Relaxed structures: P6/mmm LaGa2(10-12) on Fm-3m TaN(100)

1 cell of LaGa2(10-12) on 4 of TaN(100), with [1-210] along [001]; the film is strained by +2.5% and +1.4% in the plane and −1.5% along its normal. The learned potential PET-MAD placed the film on the substrate, for up to three pairs of terminations. DFT then relaxed up to 6 Å on each side of the interface, with the rest of the substrate held and the rest of the film rigid, and the same atoms of each slab alone.

The interface (14 Ga, 7 La, 24 N and 24 Ta atoms), relaxed in r2SCAN+rVV10:
69
Lattice="3.1032 3.1032 0 -6.2063 6.2063 0 0 0 38.4" pbc="T T F"
N -0.277 3.003 6.753
N 2.826 3.003 6.753
N -3.381 6.106 6.753
N -0.277 6.106 6.753
Ta 1.272 1.448 7.114
Ta -1.831 4.551 7.114
Ta 1.272 4.551 7.114
Ta -1.831 7.654 7.114
Ta -0.238 3.025 9.039
Ta 2.865 3.025 9.039
Ta -3.341 6.128 9.039
Ta -0.238 6.128 9.039
N 1.314 1.476 9.29
N -1.789 4.58 9.29
N 1.314 4.58 9.29
N -1.789 7.683 9.29
N -0.301 3.011 11.294
N 2.802 3.011 11.294
N -3.404 6.114 11.294
N -0.301 6.114 11.294
Ta 1.259 1.462 11.505
Ta -1.844 4.565 11.505
Ta 1.259 4.565 11.505
Ta -1.844 7.668 11.505
Ta -0.107 3.052 13.496
Ta 2.861 3.198 13.491
Ta -3.194 6.147 13.492
Ta -0.25 6.306 13.499
N 1.45 1.502 13.707
N -1.657 4.607 13.741
N 1.304 4.742 13.713
N -1.789 7.84 13.761
N -0.148 3.021 15.742
N 2.828 3.143 15.704
N -3.236 6.131 15.712
N -0.27 6.266 15.752
Ta 1.412 1.444 15.905
Ta 1.262 4.711 15.934
Ta -1.707 4.591 15.994
Ta -1.814 7.805 16.026
Ta -0.283 3.212 17.901
N 1.275 1.661 18.017
Ta 2.965 3.068 17.954
Ta -3.341 6.254 17.973
N 1.405 4.628 18.096
Ta -0.144 6.163 18.051
N -1.802 4.718 18.214
N -1.698 7.713 18.259
Ga -4.661 7.555 20.129
Ga 2.206 3.787 20.654
La -1.745 7.744 20.813
Ga 0.398 5.595 21
Ga -1.787 4.676 22.214
La 0.354 2.537 22.747
Ga -3.419 6.305 23.282
Ga -2.645 8.633 23.962
La -0.315 6.302 24.506
Ga 2.027 3.965 25.219
Ga -0.282 3.169 25.845
La -4.146 7.033 26.471
Ga -1.828 4.707 27.098
Ga -1.02 7.001 27.763
La 1.294 4.695 28.22
Ga -2.577 8.558 28.977
Ga 1.284 1.593 29.609
La -2.597 5.477 30.201
Ga -0.31 3.188 30.944
Ga 0.308 5.676 31.121
La 2.653 3.327 31.729

The strained slab of P6/mmm LaGa2(10-12) alone (14 Ga and 7 La atoms), relaxed in r2SCAN+rVV10:
21
Lattice="3.1032 3.1032 0 -6.2063 6.2063 0 0 0 25.6" pbc="T T F"
Ga -4.779 7.613 6.875
Ga 2.127 3.81 7.433
La -1.874 7.811 7.564
Ga 0.428 5.509 8.399
Ga -1.919 4.753 9.035
La 0.283 2.551 9.61
Ga -3.589 6.423 9.944
Ga -2.703 8.64 10.841
La -0.454 6.389 11.382
Ga 1.936 4.003 12.062
Ga -0.373 3.208 12.688
La -4.237 7.072 13.315
Ga -1.919 4.746 13.941
Ga -1.111 7.04 14.606
La 1.204 4.734 15.063
Ga -2.667 8.596 15.82
Ga 1.194 1.632 16.452
La -2.688 5.516 17.044
Ga -0.4 3.226 17.788
Ga 0.217 5.715 17.964
La 2.562 3.365 18.572

The interface (14 Ga, 7 La, 24 N and 24 Ta atoms), relaxed in r2SCAN+rVV10:
69
Lattice="3.1032 3.1032 0 -6.2063 6.2063 0 0 0 38.4" pbc="T T F"
N -0.277 3.003 6.705
N 2.826 3.003 6.705
N -3.381 6.106 6.705
N -0.277 6.106 6.705
Ta 1.272 1.448 7.066
Ta -1.831 4.551 7.066
Ta 1.272 4.551 7.066
Ta -1.831 7.654 7.066
Ta -0.238 3.025 8.992
Ta 2.865 3.025 8.992
Ta -3.341 6.128 8.992
Ta -0.238 6.128 8.992
N 1.314 1.476 9.243
N -1.789 4.58 9.243
N 1.314 4.58 9.243
N -1.789 7.683 9.243
N -0.301 3.011 11.246
N 2.802 3.011 11.246
N -3.404 6.114 11.246
N -0.301 6.114 11.246
Ta 1.259 1.462 11.458
Ta -1.844 4.565 11.458
Ta 1.259 4.565 11.458
Ta -1.844 7.668 11.458
Ta 3.03 3.096 13.43
Ta -3.152 5.977 13.444
Ta -0.068 6.177 13.436
Ta -0.075 2.896 13.45
N -4.631 7.642 13.642
N 1.385 4.541 13.671
N -1.714 7.648 13.683
N -1.552 4.524 13.753
N 2.931 3.084 15.637
N -0.092 2.897 15.696
N -3.226 5.99 15.703
N -0.116 6.182 15.726
Ta -4.701 7.62 15.818
Ta 1.305 4.589 15.898
Ta -1.75 7.612 15.896
Ta -1.593 4.543 15.978
Ta -3.034 9.028 17.765
Ta -0.206 3.142 17.914
Ta -3.103 6.099 17.936
N 1.443 1.443 17.991
N 1.53 4.506 18.006
Ta -0.144 6.126 18.04
N -1.676 4.559 18.337
N -1.575 7.664 18.251
La 2.087 3.953 20.323
Ga -1.506 7.51 20.49
Ga -3.806 6.722 21.231
La -1.541 4.448 21.464
Ga 0.813 2.111 22.537
Ga 1.584 4.436 23.26
La -2.279 8.3 23.686
Ga -0.003 6.024 24.2
Ga -2.228 5.146 24.968
La 0.091 2.825 25.617
Ga -3.775 6.691 26.246
Ga -2.98 8.999 26.872
La -0.62 6.644 27.452
Ga 1.654 4.36 28.118
Ga -0.583 3.494 28.986
La -4.474 7.391 29.263
Ga -2.277 5.185 29.863
Ga -1.549 7.561 30.396
La 0.776 5.237 31.247
Ga 2.956 3.058 31.387
Ga 0.557 2.354 31.913

The strained slab of P6/mmm LaGa2(10-12) alone (14 Ga and 7 La atoms), relaxed in r2SCAN+rVV10:
21
Lattice="3.1032 3.1032 0 -6.2063 6.2063 0 0 0 25.6" pbc="T T F"
La 2.28 3.643 6.832
Ga -1.565 7.487 7.456
Ga -4.043 6.863 7.668
La -1.728 4.549 8.466
Ga 0.618 2.202 9.067
Ga 1.385 4.538 9.709
La -2.49 8.414 10.419
Ga -0.171 6.094 10.915
Ga -2.442 5.263 11.612
La -0.09 2.909 12.284
Ga -3.956 6.776 12.913
Ga -3.162 9.084 13.539
La -0.801 6.729 14.118
Ga 1.473 4.444 14.785
Ga -0.764 3.578 15.652
La -4.655 7.475 15.93
Ga -2.458 5.27 16.53
Ga -1.73 7.646 17.062
La 0.595 5.322 17.913
Ga 2.775 3.143 18.054
Ga 0.376 2.439 18.579
